Relaxed crystal structures

NH4PbF3 (R3c), relaxed in optB86b-vdW:
{"group": "R3c", "cell": {"a": 6.661, "c": 16.261}, "sites": [["Pb", "6a", 0, 0, 0.012], ["N", "6a", 0, 0, 0.2659], ["H", "6a", 0, 0, 0.3294], ["H", "18b", 0.161, 0.0225, 0.2477], ["F", "18b", 0.4275, 0.0453, 0.2458]]}

(NH4)2BiTeF3 (P3m1), relaxed in optB86b-vdW:
{"group": "P3m1", "cell": {"a": 4.238, "c": 12.614}, "sites": [["Bi", "1a", 0, 0, 0], ["Te", "1c", "2/3", "1/3", 0.8615], ["F", "1b", "1/3", "2/3", 0.0844], ["H", "1b", "1/3", "2/3", 0.2216], ["N", "1b", "1/3", "2/3", 0.3043], ["H", "3d", 0.1988, 0.8012, 0.334], ["F", "1a", 0, 0, 0.3859], ["H", "1a", 0, 0, 0.5242], ["N", "1a", 0, 0, 0.6068], ["H", "3d", 0.1349, 0.8651, 0.6364], ["F", "1b", "1/3", "2/3", 0.69]]}

(NH4)2PbBiTe2F3 (R3m), relaxed in optB86b-vdW:
{"group": "R3m", "cell": {"a": 4.358, "c": 48.556}, "sites": [["Pb", "3a", 0, 0, -0.0001], ["F", "3a", 0, 0, 0.351], ["H", "3a", 0, 0, 0.3866], ["N", "3a", 0, 0, 0.4081], ["H", "9b", 0.2016, 0.7984, 0.0821], ["F", "3a", 0, 0, 0.0929], ["H", "3a", 0, 0, 0.129], ["N", "3a", 0, 0, 0.1504], ["H", "9b", 0.1322, 0.8678, 0.1577], ["F", "3a", 0, 0, 0.5026], ["Te", "3a", 0, 0, 0.8808], ["Bi", "3a", 0, 0, 0.249], ["Te", "3a", 0, 0, 0.6272]]}

(NH4)2PbBiTe2F3 (R3m), relaxed in r2SCAN:
{"group": "R3m", "cell": {"a": 4.373, "c": 48.304}, "sites": [["Pb", "3a", 0, 0, -0.0004], ["F", "3a", 0, 0, 0.3499], ["H", "3a", 0, 0, 0.386], ["N", "3a", 0, 0, 0.4074], ["H", "9b", 0.203, 0.797, 0.0812], ["F", "3a", 0, 0, 0.0911], ["H", "3a", 0, 0, 0.1279], ["N", "3a", 0, 0, 0.1492], ["H", "9b", 0.1308, 0.8692, 0.1563], ["F", "3a", 0, 0, 0.5002], ["Te", "3a", 0, 0, 0.8802], ["Bi", "3a", 0, 0, 0.2482], ["Te", "3a", 0, 0, 0.6269]]}

(NH4)2Pb2BiTe3F3 (R3m), relaxed in optB86b-vdW:
{"group": "R3m", "cell": {"a": 4.41, "c": 59.68}, "sites": [["Pb", "3a", 0, 0, 0], ["F", "3a", 0, 0, 0.6802], ["H", "3a", 0, 0, 0.7091], ["N", "3a", 0, 0, 0.7266], ["H", "9b", 0.7972, 0.2028, 0.0657], ["F", "3a", 0, 0, 0.0735], ["H", "3a", 0, 0, 0.1028], ["N", "3a", 0, 0, 0.1203], ["H", "9b", 0.869, 0.131, 0.1261], ["F", "3a", 0, 0, 0.8013], ["Te", "3a", 0, 0, 0.5046], ["Bi", "3a", 0, 0, 0.1992], ["Te", "3a", 0, 0, 0.9018], ["Pb", "3a", 0, 0, 0.5999], ["Te", "3a", 0, 0, 0.3017]]}

(NH4)3Pb3BiTe4F4 (R3m), relaxed in optB86b-vdW:
{"group": "R3m", "cell": {"a": 4.444, "c": 81.574}, "sites": [["Pb", "3a", 0, 0, 0], ["F", "3a", 0, 0, 0.6766], ["H", "3a", 0, 0, 0.6974], ["N", "3a", 0, 0, 0.7103], ["H", "9b", 0.5371, 0.4629, 0.0478], ["F", "3a", 0, 0, 0.3869], ["H", "3a", 0, 0, 0.408], ["N", "3a", 0, 0, 0.4208], ["H", "9b", 0.4629, 0.5371, 0.0917], ["F", "3a", 0, 0, 0.7641], ["H", "3a", 0, 0, 0.7851], ["N", "3a", 0, 0, 0.7979], ["H", "9b", 0.5367, 0.4633, 0.1355], ["F", "3a", 0, 0, 0.4752], ["Te", "3a", 0, 0, 0.1677], ["Bi", "3a", 0, 0, 0.8546], ["Te", "3a", 0, 0, 0.5475], ["Pb", "3a", 0, 0, 0.2368], ["Te", "3a", 0, 0, 0.929], ["Pb", "3a", 0, 0, 0.6183], ["Te", "3a", 0, 0, 0.3105]]}

(NH4)3PbBiGe2Te4F4 (R3m), relaxed in optB86b-vdW:
{"group": "R3m", "cell": {"a": 4.307, "c": 80.964}, "sites": [["Pb", "3a", 0, 0, -0.0005], ["F", "3a", 0, 0, 0.6776], ["H", "3a", 0, 0, 0.6987], ["N", "3a", 0, 0, 0.7116], ["H", "9b", 0.5339, 0.4661, 0.0495], ["F", "3a", 0, 0, 0.3903], ["H", "3a", 0, 0, 0.4116], ["N", "3a", 0, 0, 0.4245], ["H", "9b", 0.4661, 0.5339, 0.0957], ["F", "3a", 0, 0, 0.7699], ["H", "3a", 0, 0, 0.7911], ["N", "3a", 0, 0, 0.804], ["H", "9b", 0.5335, 0.4665, 0.1419], ["F", "3a", 0, 0, 0.483], ["Te", "3a", 0, 0, 0.1761], ["Bi", "3a", 0, 0, 0.864], ["Te", "3a", 0, 0, 0.5584], ["Ge", "3a", 0, 0, 0.2444], ["Te", "3a", 0, 0, 0.9336], ["Ge", "3a", 0, 0, 0.6198], ["Te", "3a", 0, 0, 0.3087]]}

(NH4)3Pb3BiTe4F4 (P3m1), relaxed in optB86b-vdW:
{"group": "P3m1", "cell": {"a": 4.45, "c": 27.04}, "sites": [["Pb", "1a", 0, 0, 0], ["F", "1b", "1/3", "2/3", 0.0186], ["F", "1a", 0, 0, 0.0907], ["H", "3d", 0.2061, 0.7939, 0.1116], ["N", "1b", "1/3", "2/3", 0.1252], ["H", "1b", "1/3", "2/3", 0.1641], ["F", "1b", "1/3", "2/3", 0.2261], ["H", "3d", 0.129, 0.871, 0.2452], ["N", "1a", 0, 0, 0.258], ["H", "1a", 0, 0, 0.2969], ["F", "1a", 0, 0, 0.3586], ["H", "3d", 0.2033, 0.7967, 0.3782], ["N", "1b", "1/3", "2/3", 0.3905], ["H", "1b", "1/3", "2/3", 0.4287], ["Te", "1c", "2/3", "1/3", 0.4962], ["Bi", "1a", 0, 0, 0.5606], ["Te", "1b", "1/3", "2/3", 0.6316], ["Pb", "1c", "2/3", "1/3", 0.7088], ["Te", "1a", 0, 0, 0.777], ["Pb", "1b", "1/3", "2/3", 0.8541], ["Te", "1c", "2/3", "1/3", 0.9215]]}

(NH4)3Pb3BiTe4F4 (P3m1), relaxed in optB86b-vdW:
{"group": "P3m1", "cell": {"a": 4.459, "c": 54.446}, "sites": [["Pb", "1a", 0, 0, 0], ["F", "1b", "1/3", "2/3", 0.0092], ["F", "1a", 0, 0, 0.045], ["H", "3d", 0.2063, 0.7937, 0.0553], ["N", "1b", "1/3", "2/3", 0.0621], ["H", "1b", "1/3", "2/3", 0.0814], ["F", "1b", "1/3", "2/3", 0.1122], ["H", "3d", 0.1288, 0.8712, 0.1215], ["N", "1a", 0, 0, 0.1279], ["H", "1a", 0, 0, 0.1472], ["F", "1a", 0, 0, 0.1779], ["H", "3d", 0.2046, 0.7954, 0.1872], ["N", "1b", "1/3", "2/3", 0.1936], ["H", "1b", "1/3", "2/3", 0.2129], ["F", "1b", "1/3", "2/3", 0.2436], ["H", "3d", 0.1288, 0.8712, 0.2529], ["N", "1a", 0, 0, 0.2593], ["H", "1a", 0, 0, 0.2786], ["F", "1a", 0, 0, 0.3093], ["H", "3d", 0.2045, 0.7955, 0.3186], ["N", "1b", "1/3", "2/3", 0.325], ["H", "1b", "1/3", "2/3", 0.3443], ["F", "1b", "1/3", "2/3", 0.375], ["H", "3d", 0.5378, 0.4622, 0.3843], ["N", "1c", "2/3", "1/3", 0.3907], ["H", "1c", "2/3", "1/3", 0.41], ["F", "1c", "2/3", "1/3", 0.4403], ["Pb", "1a", 0, 0, 0.4558], ["Te", "1b", "1/3", "2/3", 0.4896], ["Pb", "1c", "2/3", "1/3", 0.528], ["Te", "1a", 0, 0, 0.5616], ["Pb", "1b", "1/3", "2/3", 0.6], ["Te", "1c", "2/3", "1/3", 0.6336], ["Bi", "1a", 0, 0, 0.6728], ["Te", "1b", "1/3", "2/3", 0.7036], ["Te", "1c", "2/3", "1/3", 0.7502], ["Bi", "1a", 0, 0, 0.7822], ["Te", "1b", "1/3", "2/3", 0.8176], ["Pb", "1c", "2/3", "1/3", 0.8557], ["Te", "1a", 0, 0, 0.8895], ["Pb", "1b", "1/3", "2/3", 0.9277], ["Te", "1c", "2/3", "1/3", 0.9611]]}
